Relaxed surfaces of MoTe2Bi2 (R-3m)

Miller indices refer to the conventional cell with roughly a = 4.0 Å, c = 32.3 Å. A slab's termination, or an adsorbate's site, needn't be the most stable one. Unless it was free, the lattice is the bulk crystal's, which may come from another functional.

A (0001) slab (4 Bi, 2 Mo and 4 Te atoms, net moment 0.2 μB), relaxed in r2SCAN+rVV10 with the first 5 atoms held:
10
Lattice="4.1379 0 0 -2.0689 3.5835 0 0 0 32.5624" pbc="T T F"
Bi 0 0 13.065
Bi 2.069 1.195 14.895
Te 0 2.389 17.667
Mo 0 0 19.169
Te 2.069 1.195 20.67
Te 0 0 7.331
Mo 2.069 1.195 8.807
Te 0 2.389 10.35
Bi 0 2.389 23.396
Bi 0 0 25.219

A (0 1 -1 11) slab (20 Bi, 10 Mo and 20 Te atoms), relaxed in r2SCAN+rVV10 with the first 14 atoms held:
50
Lattice="4.1379 0 0 0 33.4861 0 0 0 24.34" pbc="T T F"
Te 2.069 15.799 10.387
Te 0 32.542 10.387
Te 0 9.251 11.732
Te 2.069 25.994 11.732
Bi 2.069 1.711 11.822
Bi 0 18.454 11.822
Mo 2.069 11.119 12.17
Mo 0 27.862 12.17
Bi 0 3.783 12.518
Bi 2.069 20.526 12.518
Te 0 12.987 12.608
Te 2.069 29.73 12.608
Te 2.069 6.438 13.953
Te 0 23.181 13.953
Te 0 14.295 6.959
Te 2.069 31.038 6.959
Te 2.069 0.997 7.57
Bi 2.069 7.705 7.561
Te 0 17.74 7.57
Bi 0 24.448 7.561
Mo 2.069 15.963 7.823
Mo 0 32.706 7.823
Bi 0 9.545 8.699
Bi 2.069 26.288 8.699
Bi 0 4.306 9.54
Bi 2.069 21.05 9.54
Te 2.069 12.238 9.582
Mo 0 14.151 9.606
Te 0 28.981 9.582
Mo 2.069 30.894 9.606
Bi 2.069 6.374 10.239
Bi 0 23.117 10.239
Bi 2.069 15.863 14.101
Bi 0 32.607 14.101
Mo 0 8.086 14.734
Mo 2.069 24.829 14.734
Bi 2.069 1.188 14.8
Te 2.069 9.999 14.758
Bi 0 17.931 14.8
Te 0 26.742 14.758
Bi 0 12.692 15.641
Bi 2.069 29.435 15.641
Mo 2.069 6.274 16.517
Mo 0 23.017 16.517
Te 0 4.497 16.77
Bi 2.069 14.532 16.779
Te 2.069 21.24 16.77
Bi 0 31.275 16.779
Te 0 7.942 17.381
Te 2.069 24.685 17.381

A (1 0 -1 10) slab (20 Bi, 10 Mo and 20 Te atoms), relaxed in r2SCAN+rVV10 with the first 24 atoms held:
50
Lattice="4.1379 0 0 0 31.6459 0 0 0 28.1552" pbc="T T F"
Bi 2.069 7.117 11.649
Mo 2.069 13.526 11.557
Bi 2.069 22.94 11.649
Mo 2.069 29.349 11.557
Te 2.069 0.492 11.99
Te 2.069 16.314 11.99
Te 0 13.443 13.474
Te 0 29.266 13.474
Bi 0 6.818 13.815
Bi 0 22.641 13.815
Mo 0 0.409 13.907
Mo 0 16.231 13.907
Bi 0 9.822 13.999
Bi 0 25.645 13.999
Te 0 3.197 14.34
Te 0 19.02 14.34
Te 2.069 0.326 15.824
Te 2.069 16.149 15.824
Bi 2.069 9.523 16.165
Bi 2.069 25.346 16.165
Mo 2.069 3.114 16.257
Bi 2.069 12.527 16.35
Mo 2.069 18.937 16.257
Bi 2.069 28.35 16.35
Te 2.069 11.038 7.851
Te 2.069 26.861 7.851
Bi 0 5.23 9.543
Mo 0 11.575 9.521
Bi 0 21.053 9.543
Mo 0 27.398 9.521
Te 0 14.155 9.692
Te 0 29.979 9.692
Bi 2.069 4.004 11.297
Te 2.069 10.806 11.291
Bi 2.069 19.827 11.297
Te 2.069 26.629 11.291
Te 2.069 5.862 16.4
Te 2.069 21.685 16.4
Te 0 2.676 18.176
Mo 0 5.268 18.245
Te 0 18.498 18.176
Mo 0 21.091 18.245
Bi 0 12.09 18.562
Bi 0 27.913 18.562
Bi 0 15.109 18.997
Bi 0 30.932 18.997
Te 2.069 5.918 19.864
Te 2.069 21.741 19.864
Bi 2.069 13.92 20.775
Bi 2.069 29.743 20.775
